Relaxed point defects in Cd2SbI (I-42d)

Each is one defect in a periodic cell, named by the atoms that it adds and removes. Nearby atoms may have rearranged, and its site needn't be the most stable one. Unless it was free, the lattice is the bulk crystal's, which may come from another functional.

One I vacancy (Cd24I11Sb12, charge +1), relaxed in r2SCAN+rVV10:
47
Lattice="3.2936 -9.8808 -6.8399 3.2936 9.8808 -6.8399 9.8808 -3.2936 6.8399" pbc="T T T"
Sb 6.52 -3.332 -10.332
Cd 8.473 -2.209 -8.855
Cd 4.7 2.157 -8.874
Cd 5.003 -4.703 -8.526
I 6.612 -6.606 -6.836
Sb 9.872 -3.27 -6.802
Sb 3.333 3.227 -6.805
Cd 4.638 -8.255 -5.166
Cd 15.097 -4.918 -5.165
Cd 11.228 -1.54 -5.202
Cd 4.663 4.956 -5.183
Cd 8.52 -4.963 -5.142
Cd 4.397 -1.901 -4.856
Cd 8.778 1.919 -4.826
I 6.599 -9.861 -3.452
Sb 3.338 -6.537 -3.499
I 13.108 -3.287 -3.5
Sb 9.873 -6.582 -3.42
I 6.582 -3.331 -3.365
Sb 3.274 0.043 -3.364
Sb 9.909 -0.038 -3.356
I 6.573 3.348 -3.366
I 13.166 3.275 -3.424
Sb 9.863 6.556 -3.419
Cd 11.541 -11.84 -1.773
Cd 8.256 -7.943 -1.699
Cd 11.503 -5.215 -1.725
Cd 8.204 -1.356 -1.687
Cd 1.601 -1.349 -1.712
Cd 4.994 1.326 -1.69
Cd 4.863 -5.244 -1.649
Cd 11.549 1.318 -1.637
Cd 8.274 5.253 -1.624
Sb 13.204 -6.569 -0.079
Sb 13.145 -13.162 -0.018
I 9.9 -9.878 -0.027
Sb 6.591 -6.576 -0.024
I 3.287 -3.272 0.002
I 9.887 -3.297 0.001
Sb 6.61 0.001 0.037
I 9.889 3.271 0.01
Cd 11.829 -8.203 1.631
Cd 7.942 -4.925 1.693
Cd 5.259 -1.654 1.719
Cd 11.792 -1.702 1.694
Cd 7.949 1.653 1.738
I 9.895 0.004 3.418

One I vacancy (Cd24I11Sb12, charge -1), relaxed in r2SCAN+rVV10:
47
Lattice="3.2936 -9.8808 -6.8399 3.2936 9.8808 -6.8399 9.8808 -3.2936 6.8399" pbc="T T T"
Sb 6.644 -3.2 -10.253
I 9.828 -0.019 -10.225
Sb 6.469 3.021 -10.107
Cd 4.896 -4.599 -8.671
Cd 5.393 1.161 -8.212
Cd 7.088 -1.377 -8.112
I 6.608 -6.59 -6.912
Sb 9.31 -2.861 -6.934
Sb 3.678 3.077 -6.857
I 13.225 -0.037 -6.816
Sb 9.908 3.198 -6.82
Sb 3.426 -3.303 -6.738
Cd 4.818 -0.923 -6.113
Cd 15.166 -5.037 -5.297
Cd 11.077 -1.665 -5.186
Cd 4.687 -8.189 -5.14
Cd 8.562 -4.769 -5.105
Cd 4.67 4.96 -5.116
Cd 8.876 1.803 -4.734
Sb 3.488 -0.149 -3.722
I 13.11 -3.374 -3.57
Sb 9.858 -6.574 -3.488
I 13.171 3.256 -3.408
Sb 9.815 6.593 -3.352
I 6.504 -3.406 -3.272
I 6.624 3.345 -3.322
Sb 9.942 -0.147 -3.196
Cd 1.809 -1.344 -1.893
Cd 8.238 -8.002 -1.779
Cd 4.871 1.253 -1.82
Cd 7.759 5.718 -1.77
Cd 11.574 -11.921 -1.665
Cd 4.875 -5.396 -1.684
Cd 11.597 -5.445 -1.717
Cd 8.137 -1.518 -1.623
Cd 11.775 1.124 -1.605
Sb 0.191 -0.049 -0.071
I 9.912 3.289 -0.141
I 3.373 -3.296 0.003
Sb 6.548 0.036 -0.029
I 9.903 -3.337 0.091
Cd 7.955 1.752 1.57
Cd 7.859 -4.92 1.72
Cd 5.266 -1.533 1.794
Cd 11.919 -1.535 1.773
Cd 11.958 -8.283 1.86
I 9.843 -0.01 3.333

One I vacancy (Cd24I11Sb12, charge -2, atomic moments summing to 0.4 μB), relaxed in r2SCAN+rVV10:
47
Lattice="3.2936 -9.8808 -6.8399 3.2936 9.8808 -6.8399 9.8808 -3.2936 6.8399" pbc="T T T"
I 9.822 0.016 -10.302
Sb 6.747 -3.189 -10.153
Sb 6.351 3.154 -10.17
Cd 4.861 -4.521 -8.67
Cd 5.536 1.118 -8.283
Cd 7.061 -1.251 -7.993
Sb 9.267 -2.851 -6.964
I 6.583 -6.579 -6.901
Sb 3.767 3 -6.898
Sb 9.82 3.185 -6.87
Sb 3.421 -3.144 -6.765
Cd 5.229 -1.14 -5.72
Cd 15.209 -5.077 -5.189
Cd 8.585 -4.814 -5.17
Cd 11.082 -1.714 -5.236
Cd 4.613 -8.105 -5.121
Cd 4.573 4.901 -5.083
Cd 8.82 1.727 -4.796
I 13.091 -3.368 -3.639
Sb 3.462 -0.223 -3.649
Sb 9.866 -6.575 -3.496
I 13.116 3.288 -3.395
Sb 9.792 6.586 -3.394
I 6.542 -3.402 -3.289
I 6.627 3.293 -3.321
Sb 9.988 -0.159 -3.243
Cd 7.636 5.804 -1.907
Cd 8.201 -7.987 -1.807
Cd 11.594 -5.356 -1.764
Cd 1.746 -1.293 -1.793
Cd 4.81 1.243 -1.779
Cd 11.511 -11.938 -1.656
Cd 4.821 -5.357 -1.749
Cd 8.164 -1.473 -1.648
Cd 11.834 1.061 -1.611
I 10.051 3.132 -0.056
I 9.882 -9.895 -0.037
I 3.341 -3.291 0.032
Sb 0.104 -0.016 0.001
Sb 6.576 0.068 -0.038
I 9.854 -3.339 0.096
Cd 8.013 1.704 1.628
Cd 7.802 -4.985 1.704
Cd 12.014 -1.607 1.737
Cd 5.266 -1.522 1.744
Cd 11.967 -8.149 1.754
I 9.889 -0.062 3.364

One Sb vacancy (Cd24I12Sb11, charge +3), relaxed in r2SCAN+rVV10:
47
Lattice="3.2936 -9.8808 -6.8399 3.2936 9.8808 -6.8399 9.8808 -3.2936 6.8399" pbc="T T T"
Sb 6.767 -3.273 -10.273
Sb 6.428 3.259 -10.24
Cd 8.19 -1.777 -8.482
Cd 4.92 1.809 -8.473
Cd 5.128 -4.501 -8.443
Sb 9.8 -3.245 -6.86
I 6.643 -6.62 -6.817
Sb 3.399 -3.167 -6.829
I 6.603 0.05 -6.784
I 6.515 6.534 -6.822
Cd 11.159 -1.606 -5.19
Cd 8.522 -4.834 -5.06
Cd 4.602 -1.479 -5.055
Cd 8.549 1.721 -5.096
Cd 4.609 4.79 -5.117
Cd 5.253 -7.774 -4.576
Cd 14.496 -5.485 -4.612
Sb 9.868 0.02 -3.453
I 13.16 3.16 -3.486
I 6.717 -9.951 -3.425
Sb 9.856 -6.565 -3.437
I 6.494 -3.271 -3.42
I 13.09 -3.268 -3.448
Sb 3.231 0.199 -3.358
I 6.564 3.287 -3.379
Sb 9.905 6.391 -3.426
Cd 11.044 -11.205 -2.32
Cd 2.099 -1.96 -2.25
Cd 4.888 -5.269 -1.753
Cd 8.231 -1.381 -1.803
Cd 8.255 -7.875 -1.668
Cd 11.5 -5.308 -1.686
Cd 11.521 1.253 -1.708
Cd 8.113 5.275 -1.699
Cd 5.04 1.28 -1.628
I 9.851 3.312 -0.059
I 9.942 -9.867 -0.012
Sb 6.548 -6.553 -0.02
I 9.891 -3.307 -0.048
Sb 6.674 -0.097 0.021
Sb 13.144 -0.074 -0.004
Cd 11.976 -8.246 1.556
Cd 8.035 -4.929 1.574
Cd 5.338 -1.825 1.632
Cd 11.681 -1.669 1.642
Cd 7.875 1.699 1.663
I 9.945 0.17 3.452

One Sb vacancy (Cd24I12Sb11, charge -3), relaxed in r2SCAN+rVV10:
47
Lattice="3.2936 -9.8808 -6.8399 3.2936 9.8808 -6.8399 9.8808 -3.2936 6.8399" pbc="T T T"
Sb 6.523 -3.064 -10.367
I 9.905 -0.027 -10.167
Cd 4.931 -4.442 -8.62
Cd 8.325 -2.075 -8.581
Cd 4.988 2.045 -8.641
I 6.484 -6.521 -6.912
Sb 9.923 -3.373 -6.786
I 13.115 -0.116 -6.809
I 6.553 -0.033 -6.755
Sb 3.437 3.343 -6.796
I 6.782 6.537 -6.631
Cd 3.623 -8.433 -5.886
Cd 3.386 8.537 -5.749
Cd 8.457 -5.041 -5.172
Cd 8.53 1.638 -5.138
Cd 11.205 -1.696 -5.038
Cd 4.398 -1.58 -5.019
Cd 4.704 5.02 -4.987
I 12.995 3.077 -3.658
Sb 3.451 -6.769 -3.593
Sb 9.841 -6.598 -3.394
I 6.52 -3.266 -3.429
Sb 9.819 -0.02 -3.37
I 13.161 -3.263 -3.335
I 6.598 3.257 -3.311
Sb 2.925 -0.139 -3.195
Cd 8.257 -8.048 -1.667
Cd 4.816 -5.285 -1.744
Cd 11.482 -5.174 -1.711
Cd 8.108 -1.288 -1.659
Cd 4.732 1.241 -1.669
Cd 8.406 5.314 -1.681
Cd 0.79 -1.29 -1.595
Cd 11.517 1.261 -1.637
Sb 6.549 -6.599 -0.057
Sb 13.092 -6.582 0.02
I 9.833 -3.236 0.012
I 10.005 3.329 -0.005
Sb 6.467 0.031 0.082
Cd 7.939 1.807 1.578
Cd 11.815 -8.363 1.716
Cd 7.698 -4.906 1.746
Cd 11.998 -1.636 1.749
Cd 5.39 -1.677 1.974
I 9.967 0.249 3.161
Sb 6.947 -3.153 3.692
Cd 9.208 -2.11 5.19

One Sb vacancy (Cd24I12Sb11, charge +1), relaxed in r2SCAN+rVV10:
47
Lattice="3.2936 -9.8808 -6.8399 3.2936 9.8808 -6.8399 9.8808 -3.2936 6.8399" pbc="T T T"
Cd 6.834 -1.222 -12.141
Sb 6.472 2.97 -10.466
Sb 6.771 -3.232 -10.318
Cd 4.819 -4.138 -8.633
Cd 4.893 1.767 -8.536
Cd 8.313 -1.944 -8.43
I 6.421 -6.563 -6.879
I 13.117 -0.126 -6.883
Sb 3.323 3.289 -6.878
Sb 9.787 3.293 -6.862
I 6.48 6.617 -6.902
Sb 9.888 -3.398 -6.765
I 6.478 -0.132 -6.759
Cd 4.682 -8.447 -5.348
Cd 8.549 1.455 -5.266
Cd 8.396 -5.005 -5.122
Cd 4.728 4.806 -5.1
Cd 11.208 -1.948 -4.877
Cd 4.257 -1.752 -4.744
Sb 9.888 6.362 -3.484
I 6.67 -9.937 -3.427
Sb 9.837 -6.589 -3.424
I 13.251 -3.468 -3.381
I 6.463 -3.296 -3.398
Sb 9.888 -0.06 -3.437
I 6.663 3.222 -3.419
Sb 2.994 0.105 -3.158
Cd 11.018 -11.229 -2.373
Cd 4.978 -5.567 -2.045
Cd 11.525 1.345 -1.755
Cd 8.199 -7.916 -1.696
Cd 11.385 -5.13 -1.708
Cd 8.164 -1.237 -1.698
Cd 4.971 1.38 -1.742
Cd 8.281 5.154 -1.596
Cd 1.789 -0.576 -0.785
I 10.021 3.311 -0.016
Sb 12.999 -6.471 0.069
I 9.829 -3.212 0.052
Sb 6.519 0.025 0.065
Cd 7.936 1.849 1.545
Cd 11.79 -8.369 1.616
Cd 8.091 -5.084 1.639
Cd 5.245 -1.851 1.613
Cd 11.843 -1.582 1.719
I 9.927 -6.697 3.339
I 9.897 0.23 3.433

One Sb vacancy (Cd24I12Sb11, charge -1), relaxed in r2SCAN+rVV10:
47
Lattice="3.2936 -9.8808 -6.8399 3.2936 9.8808 -6.8399 9.8808 -3.2936 6.8399" pbc="T T T"
Cd 7.252 -1.041 -12.179
Sb 6.657 -3.135 -10.527
Sb 6.554 3.15 -10.36
I 10.058 -0.137 -10.073
Cd 4.649 -4.1 -8.932
Cd 4.917 1.832 -8.579
Cd 8.253 -2.182 -8.514
I 6.455 -6.571 -6.891
I 13.202 -0.249 -6.872
Sb 9.834 3.192 -6.905
I 6.443 -0.146 -6.766
Sb 9.85 -3.475 -6.749
Cd 8.486 1.498 -5.237
Cd 4.719 4.876 -5.19
Cd 4.813 -8.31 -5.142
Cd 8.386 -5.058 -5.056
Cd 11.215 -1.818 -5.048
Cd 4.321 -1.689 -4.871
Sb 9.829 -0.086 -3.461
Sb 9.86 -6.614 -3.367
I 13.159 -3.376 -3.368
I 6.467 -3.283 -3.383
I 6.554 3.2 -3.444
Sb 9.863 6.484 -3.397
Sb 2.888 -0.089 -3.136
Cd 4.872 -5.341 -1.77
Cd 4.876 1.218 -1.805
Cd 11.516 1.321 -1.825
Cd 8.223 5.134 -1.673
Cd 8.339 -8.057 -1.61
Cd 11.366 -5.1 -1.648
Cd 8.205 -1.296 -1.637
Cd 1.009 0.29 -1.044
Sb 13.186 0 -0.076
I 9.968 3.282 -0.103
Sb 13.048 -6.523 0.014
I 3.295 -3.323 -0.033
Sb 6.526 0.054 0.037
I 9.778 -3.258 0.096
Cd 11.765 -8.392 1.582
Cd 7.949 1.819 1.587
Cd 5.303 -1.773 1.661
Cd 7.842 -5.13 1.762
Cd 12.003 -1.612 1.771
I 9.916 0.243 3.242
I 9.9 -6.701 3.293
Cd 8.499 -2.141 4.947

One Sb vacancy (Cd24I12Sb11, charge +2, atomic moments summing to 0.5 μB), relaxed in r2SCAN+rVV10:
47
Lattice="3.2936 -9.8808 -6.8399 3.2936 9.8808 -6.8399 9.8808 -3.2936 6.8399" pbc="T T T"
Sb 6.746 -3.096 -10.371
I 10.094 -0.254 -10.098
Cd 5.09 -4.368 -8.585
Cd 5.082 2.045 -8.565
Cd 8.198 -1.819 -8.421
I 6.502 -6.52 -7.123
Sb 3.322 -3.192 -6.877
I 6.501 6.502 -6.877
Sb 9.728 -3.352 -6.769
I 6.602 0.079 -6.79
Cd 11.091 -1.631 -5.175
Cd 4.589 -1.48 -5.17
Cd 8.32 -4.969 -5.079
Cd 8.527 1.767 -5.099
Cd 4.52 4.845 -5.107
Cd 14.408 -5.372 -4.637
Cd 6.373 -7.132 -4.001
Sb 3.512 -7.068 -3.697
I 13.232 3.06 -3.535
Sb 9.755 -6.623 -3.401
I 6.436 -3.229 -3.427
I 13.032 -3.209 -3.37
Sb 9.833 0.05 -3.45
Sb 3.25 0.183 -3.432
I 6.504 3.305 -3.4
Sb 9.942 6.328 -3.382
Cd 11.007 -11.226 -2.264
Cd 2.109 -1.958 -2.299
Cd 4.706 -5.381 -1.819
Cd 8.138 -1.321 -1.828
Cd 11.425 -5.273 -1.709
Cd 11.517 1.243 -1.7
Cd 8.066 5.282 -1.686
Cd 8.227 -8.002 -1.551
Cd 4.905 1.35 -1.589
Sb 6.506 -6.501 -0.043
I 9.819 -3.283 -0.045
Sb 6.531 -0.118 0.011
Sb 13.176 -0.083 -0.027
I 9.782 3.272 -0.032
I 9.968 -9.897 0.074
Cd 8.072 -5.015 1.622
Cd 11.67 -1.678 1.602
Cd 12.279 -8.374 1.673
Cd 5.323 -1.865 1.721
Cd 7.768 1.648 1.662
I 9.877 0.157 3.389

One Sb vacancy (Cd24I12Sb11, charge -2, atomic moments summing to 0.5 μB), relaxed in r2SCAN+rVV10:
47
Lattice="3.2936 -9.8808 -6.8399 3.2936 9.8808 -6.8399 9.8808 -3.2936 6.8399" pbc="T T T"
Sb 6.563 -2.98 -10.397
I 9.958 -0.06 -10.18
Cd 4.896 -4.343 -8.689
Cd 8.352 -2.041 -8.572
Cd 4.946 1.991 -8.615
I 6.445 -6.465 -6.954
Sb 9.85 3.246 -6.875
Sb 9.909 -3.378 -6.778
I 13.121 -0.124 -6.794
Sb 3.438 3.367 -6.788
I 6.514 -0.043 -6.716
I 6.839 6.513 -6.639
Cd 3.623 -8.322 -5.984
Cd 3.291 8.418 -5.911
Cd 8.436 -5.046 -5.169
Cd 8.477 1.648 -5.116
Cd 11.184 -1.69 -5.035
Cd 4.376 -1.615 -5.01
Cd 4.725 5.056 -5.004
Sb 3.408 -6.845 -3.596
I 13.059 3.093 -3.595
Sb 9.82 -6.596 -3.388
I 6.489 -3.28 -3.425
Sb 9.804 -0.006 -3.376
I 13.126 -3.271 -3.331
I 6.575 3.283 -3.297
Sb 2.96 -0.069 -3.213
Cd 4.89 -5.368 -1.807
Cd 8.267 -8.062 -1.654
Cd 11.447 -5.157 -1.708
Cd 8.111 -1.3 -1.673
Cd 0.983 -1.293 -1.612
Cd 4.716 1.279 -1.588
Cd 11.503 1.251 -1.634
Cd 8.418 5.29 -1.621
Sb 13.061 -6.579 0.011
I 9.825 -3.224 0.036
I 10.036 3.339 0.038
Sb 6.503 0.039 0.083
Cd 7.948 1.818 1.605
Cd 11.825 -8.384 1.708
Cd 7.775 -4.952 1.728
Cd 11.948 -1.593 1.733
Cd 5.461 -1.664 1.981
I 9.957 0.238 3.231
Sb 6.962 -3.234 3.685
Cd 9.067 -2.118 5.224

One Cd vacancy (Cd23I12Sb12, charge -2), relaxed in r2SCAN+rVV10:
47
Lattice="3.2936 -9.8808 -6.8399 3.2936 9.8808 -6.8399 9.8808 -3.2936 6.8399" pbc="T T T"
Sb 6.506 -3.221 -10.304
I 9.869 -0.059 -10.231
Cd 5.028 2.214 -8.713
Cd 8.25 -1.991 -8.592
Cd 4.922 -4.593 -8.535
I 6.593 -6.528 -6.931
Sb 3.342 3.299 -6.858
Sb 9.875 -3.306 -6.821
I 6.574 -0.021 -6.797
I 13.124 -0.008 -6.827
Sb 3.596 -9.334 -6.483
Cd 15.324 -4.708 -5.254
Cd 8.518 -5.02 -5.177
Cd 8.571 1.635 -5.175
Cd 4.615 -1.656 -5.128
Cd 11.222 -1.641 -5.121
Cd 4.616 5.022 -5.144
Sb 3.558 -7.092 -3.793
Sb 9.827 -6.641 -3.4
I 6.556 -3.34 -3.426
I 13.093 -3.299 -3.385
Sb 3.222 -0.08 -3.368
Sb 9.856 0.001 -3.4
I 6.567 3.301 -3.425
Cd 4.661 -5.483 -1.868
Cd 8.155 -8.03 -1.71
Cd 11.51 -5.288 -1.723
Cd 8.159 -1.359 -1.733
Cd 11.537 1.347 -1.709
Cd 4.851 1.363 -1.697
Cd 8.237 5.265 -1.719
Cd 1.439 -1.115 -1.509
Sb 6.502 -6.549 -0.09
I 3.318 -3.288 0.017
I 9.866 -3.288 0.006
Sb 6.549 0.016 -0.002
I 9.936 3.343 0.017
Sb 13.105 -6.629 0.052
Cd 7.895 -5.014 1.686
Cd 11.904 -1.655 1.721
Cd 7.939 1.644 1.712
Cd 11.982 -8.412 1.845
Cd 5.238 -1.615 1.781
I 9.893 -6.583 3.434
Sb 6.645 -3.311 3.422
I 9.894 0.004 3.362
Cd 8.341 -2.237 5.276

One Cd vacancy (Cd23I12Sb12, charge -1, atomic moments summing to 0.5 μB), relaxed in r2SCAN+rVV10:
47
Lattice="3.2936 -9.8808 -6.8399 3.2936 9.8808 -6.8399 9.8808 -3.2936 6.8399" pbc="T T T"
Sb 6.6 2.711 -10.754
Sb 6.5 -3.248 -10.301
I 9.837 -0.054 -10.208
Cd 4.986 1.946 -8.663
Cd 8.264 -2.049 -8.599
Cd 4.92 -4.595 -8.528
I 6.561 -6.551 -6.938
I 13.061 -0.084 -6.857
Sb 3.378 3.327 -6.921
Sb 9.796 3.285 -6.925
Sb 9.88 -3.36 -6.834
I 6.504 -0.086 -6.8
Sb 3.459 -9.228 -6.325
Cd 8.503 -5.074 -5.214
Cd 8.459 1.606 -5.221
Cd 4.624 5.058 -5.192
Cd 15.246 -4.652 -5.079
Cd 11.109 -1.658 -5.1
Cd 4.505 -1.735 -5.022
I 6.592 3.375 -3.459
Sb 9.812 -6.665 -3.415
I 6.54 -3.375 -3.445
I 13.015 -3.333 -3.358
Sb 9.784 0.027 -3.414
Sb 3.245 0.028 -3.341
Cd 5.052 -5.821 -2.27
Cd 11.573 1.348 -1.81
Cd 8.171 -8.066 -1.714
Cd 11.412 -5.314 -1.668
Cd 8.154 -1.329 -1.683
Cd 4.97 1.447 -1.729
Cd 8.336 5.279 -1.685
Cd 11.665 -11.97 -1.578
Cd 1.845 -0.823 -1.13
Sb 13.086 -6.641 0.04
I 9.88 -3.258 0.011
Sb 6.551 0.051 0.038
I 10.013 3.354 0.021
I 3.315 -3.166 0.111
Cd 7.923 -4.992 1.641
Cd 11.808 -8.421 1.694
Cd 11.927 -1.571 1.709
Cd 8 1.697 1.685
Cd 5.27 -1.573 1.858
I 9.898 -6.629 3.322
Sb 6.731 -3.302 3.438
I 9.903 0.023 3.379

One interstitial I atom (Cd24I13Sb12, charge +1), relaxed in r2SCAN+rVV10:
49
Lattice="3.2936 -9.8808 -6.8399 3.2936 9.8808 -6.8399 9.8808 -3.2936 6.8399" pbc="T T T"
Sb 6.668 -3.472 -10.362
Cd 5.388 1.365 -9.273
Cd 8.339 -2.045 -8.725
Cd 4.966 -4.526 -8.513
I 6.634 -6.495 -6.859
Sb 9.816 -3.338 -6.852
I 6.843 -0.112 -6.916
Sb 3.33 -3.179 -6.802
I 13.193 -0.008 -6.795
Sb 9.918 3.203 -6.741
Cd 15.379 -5.187 -5.401
Cd 4.75 -8.194 -5.235
Cd 11.31 -1.775 -5.202
Cd 4.664 -1.382 -5.246
Cd 8.77 1.404 -5.065
Cd 8.368 -4.735 -5.017
Cd 5.13 4.824 -4.949
I 13.312 -3.685 -3.93
Sb 3.441 -6.479 -3.541
Sb 3.286 0.144 -3.457
I 6.602 -9.85 -3.426
Sb 9.756 -6.429 -3.392
I 6.76 3.08 -3.365
I 13.199 3.254 -3.382
I 6.438 -3.171 -3.331
Sb 10.045 -0.255 -3.32
Sb 9.789 6.531 -3.327
Cd 1.754 -1.381 -1.805
Cd 8.252 -7.927 -1.683
Cd 11.537 1.364 -1.729
Cd 11.461 -11.971 -1.602
Cd 4.994 -5.331 -1.601
Cd 11.449 -5.248 -1.632
Cd 8.265 -1.39 -1.585
Cd 4.88 1.316 -1.606
Cd 8.19 5.149 -1.622
I 13.074 -2.034 -0.696
Sb 0.16 -0.03 -0.067
I 3.367 -3.334 0.013
Sb 6.598 0.024 0.047
I 9.847 3.246 -0.04
I 9.73 -3.276 0.289
Sb 12.812 0.468 0.581
Cd 11.807 -8.195 1.642
Cd 7.773 1.825 1.709
Cd 7.856 -4.961 1.806
Cd 5.307 -1.625 1.783
Cd 11.447 -1.329 2.278
I 9.515 0.218 3.756

One interstitial I atom (Cd24I13Sb12, charge -1), loosely relaxed in r2SCAN+rVV10:
49
Lattice="3.2936 -9.8808 -6.8399 3.2936 9.8808 -6.8399 9.8808 -3.2936 6.8399" pbc="T T T"
Sb 6.674 -3.456 -10.112
Cd 5.163 2.004 -8.767
Cd 8.284 -1.818 -8.636
Cd 5.285 -4.653 -8.11
Sb 3.483 3.243 -7.059
Sb 9.96 -3.131 -6.922
I 6.605 0.053 -6.868
Sb 3.511 -3.088 -6.72
I 7.03 -6.557 -6.465
Cd 4.381 -8.312 -5.494
Cd 11.322 -1.545 -5.18
Cd 8.598 1.637 -5.223
Cd 4.587 4.908 -5.204
Cd 14.84 -5.507 -4.977
Cd 8.8 -4.686 -5.016
Cd 4.563 -1.366 -4.921
Sb 3.438 -6.535 -3.664
I 6.589 -9.778 -3.475
I 13.249 -3.273 -3.51
I 6.606 -3.18 -3.457
Sb 9.924 0.036 -3.454
I 6.623 3.32 -3.532
Sb 10.021 -6.526 -3.428
Sb 3.049 0.274 -3.387
Cd 8.177 5.416 -1.927
Cd 8.276 -7.854 -1.803
Cd 11.798 -5.325 -1.78
Cd 4.999 -5.242 -1.841
Cd 8.256 -1.279 -1.751
Cd 4.837 1.558 -1.799
Cd 1.553 -1.313 -1.727
Cd 11.58 1.361 -1.733
Cd 11.391 -12.242 -1.441
I 13.628 -10.363 -1.379
I 9.717 3.428 -0.369
I 9.875 -3.352 -0.185
Sb 6.443 0.039 -0.221
Sb 6.612 -6.55 -0.077
I 3.319 -3.318 -0.092
I 9.886 -9.784 -0.006
Sb 12.975 6.002 0.228
Cd 11.797 -1.676 1.352
Cd 7.724 1.719 1.473
Cd 11.885 -8.127 1.588
Cd 7.915 -4.883 1.644
Cd 5.17 -1.51 1.602
I 10.253 0.644 2.114
I 9.866 -6.545 3.291
Sb 6.6 -3.129 3.265

One interstitial Sb atom (Cd24I12Sb13, charge +1), relaxed in r2SCAN+rVV10:
49
Lattice="3.2936 -9.8808 -6.8399 3.2936 9.8808 -6.8399 9.8808 -3.2936 6.8399" pbc="T T T"
I 9.851 -0.006 -10.267
Sb 6.537 -3.194 -10.188
Sb 6.525 3.27 -10.164
Cd 5.063 -4.766 -8.514
Cd 8.124 -1.823 -8.454
Cd 4.805 1.913 -8.542
I 6.73 -6.673 -6.864
Sb 3.397 -9.79 -6.788
Sb 3.363 -3.468 -6.838
Sb 9.898 3.031 -6.761
Sb 3.299 3.47 -6.822
Sb 9.785 -3.042 -6.669
I 13.148 -0.074 -6.739
I 6.508 0.086 -6.713
Cd 4.591 -1.706 -5.186
Cd 4.682 -8.119 -5.074
Cd 8.608 -4.981 -5.15
Cd 15.173 -4.812 -5.099
Cd 4.645 5.126 -5.064
Cd 11.245 -1.589 -4.86
Cd 8.467 1.632 -4.884
Sb 9.908 -6.807 -3.596
I 6.484 -3.536 -3.48
Sb 3.299 0.032 -3.543
I 6.637 3.516 -3.387
I 13.117 -3.343 -3.327
Sb 9.84 0.019 -3.062
Cd 5.046 1.445 -1.984
Cd 11.621 -5.631 -1.849
Cd 11.627 -11.862 -1.726
Cd 8.292 -8.036 -1.744
Cd 8.107 -1.875 -1.727
Cd 1.737 -1.216 -1.68
Cd 11.675 1.767 -1.715
Cd 8.209 5.75 -1.633
Cd 4.877 -5.441 -1.503
Sb 6.514 -0.133 -0.251
I 9.801 -3.906 -0.228
I 9.929 3.831 -0.161
I 3.328 -3.274 0.019
Sb 9.889 -0.032 0.009
Cd 7.995 1.696 1.356
Cd 11.734 -1.783 1.519
Cd 11.826 -8.332 1.704
Cd 7.785 -5.039 1.731
Cd 5.23 -1.535 1.713
Sb 6.635 -3.172 3.345
I 9.963 -6.447 3.366
I 9.948 -0.011 3.546

One interstitial Sb atom (Cd24I12Sb13, charge +3), relaxed in r2SCAN+rVV10:
49
Lattice="3.2936 -9.8808 -6.8399 3.2936 9.8808 -6.8399 9.8808 -3.2936 6.8399" pbc="T T T"
Sb 6.522 -3.222 -10.363
Cd 4.818 -4.55 -8.725
Cd 8.152 -1.898 -8.65
Cd 4.916 1.974 -8.648
Sb 9.815 -3.223 -6.959
I 13.113 -0.119 -6.867
I 6.553 0.039 -6.862
I 6.593 6.503 -6.917
I 6.409 -6.44 -6.822
Cd 4.485 -1.726 -5.421
Cd 8.642 -5.016 -5.321
Cd 15.144 -4.839 -5.256
Cd 8.552 1.823 -5.327
Cd 4.588 -8.335 -5.154
Cd 4.53 4.992 -5.223
Cd 11.13 -1.703 -5.144
I 6.601 -9.964 -3.597
Sb 9.79 -6.757 -3.593
Sb 3.302 -6.611 -3.504
I 13.111 -3.251 -3.506
I 6.595 -3.24 -3.478
Sb 9.815 0.106 -3.469
I 6.521 3.275 -3.462
Sb 3.453 -0.138 -3.359
I 13.173 3.26 -3.437
Sb 6.7 -0.282 -3.086
Cd 11.527 -5.332 -2.031
Cd 8.184 5.415 -1.875
Cd 8.256 -8.18 -1.824
Cd 4.927 -5.335 -1.753
Cd 1.658 -1.47 -1.709
Cd 11.492 1.464 -1.685
Cd 4.618 1.67 -1.559
Cd 9.022 -1.144 -1.083
Sb 6.768 -6.576 -0.181
Sb 6.589 0.071 -0.179
I 9.875 3.436 -0.159
Sb 12.956 -6.687 -0.149
Sb 13.148 -0.006 -0.088
I 10.128 -3.405 0.131
Cd 5.197 -1.734 1.482
Cd 8.123 1.772 1.515
Cd 11.736 -8.344 1.642
Cd 7.956 -4.998 1.686
Cd 12.077 -1.62 1.808
Sb 6.609 -3.239 3.248
I 9.898 -0.01 3.228
Cd 8.238 -1.908 4.976
Sb 9.892 -3.247 6.667

One interstitial Sb atom (Cd24I12Sb13, charge -1), loosely relaxed in r2SCAN+rVV10:
49
Lattice="3.2936 -9.8808 -6.8399 3.2936 9.8808 -6.8399 9.8808 -3.2936 6.8399" pbc="T T T"
Sb 6.57 -0.213 -13.471
Sb 6.429 -3.479 -10.234
I 9.786 0.004 -10.212
Sb 6.419 3.32 -10.216
Cd 8.036 -1.972 -8.629
Cd 4.688 1.873 -8.621
Cd 5.062 -4.813 -8.292
Sb 9.691 -3.262 -6.889
I 6.396 0.022 -6.92
Sb 3.403 -3.246 -6.81
I 13.116 -0.053 -6.788
I 6.639 -6.736 -6.667
Cd 11.069 -1.562 -5.265
Cd 8.42 1.608 -5.325
Cd 4.689 5.09 -5.205
Cd 14.925 -5.171 -5.1
Cd 8.593 -4.963 -5.052
Cd 4.476 -8.238 -5.043
Cd 4.632 -1.681 -4.991
Sb 10.036 -6.757 -3.588
I 6.537 3.345 -3.572
I 13.044 -3.311 -3.496
Sb 9.797 0.094 -3.539
I 6.656 -3.286 -3.439
Sb 3.48 -0.021 -3.18
I 12.877 -9.902 -2.481
Cd 11.699 1.706 -2.414
Cd 5.02 -5.245 -1.913
Cd 8.361 -7.924 -1.772
Cd 11.579 -5.45 -1.789
Cd 8.058 5.431 -1.836
Cd 5.174 1.454 -1.634
Cd 11.437 -12.196 -1.512
Cd 1.8 -1.323 -1.473
Cd 9.037 -1.046 -1.162
Sb 13.247 0.57 -0.423
I 9.844 3.616 -0.395
Sb 6.554 -6.659 -0.153
I 9.865 -3.712 -0.14
Sb 6.764 0.011 -0.008
I 3.486 -3.282 0.093
Sb 10.744 0.155 0.762
Cd 11.851 -8.237 1.597
Cd 7.722 -4.906 1.571
Cd 5.286 -1.404 1.748
Cd 8.374 1.563 1.666
Cd 11.601 -1.811 2.32
I 10.048 -6.176 3.122
Sb 6.521 -3.223 3.345
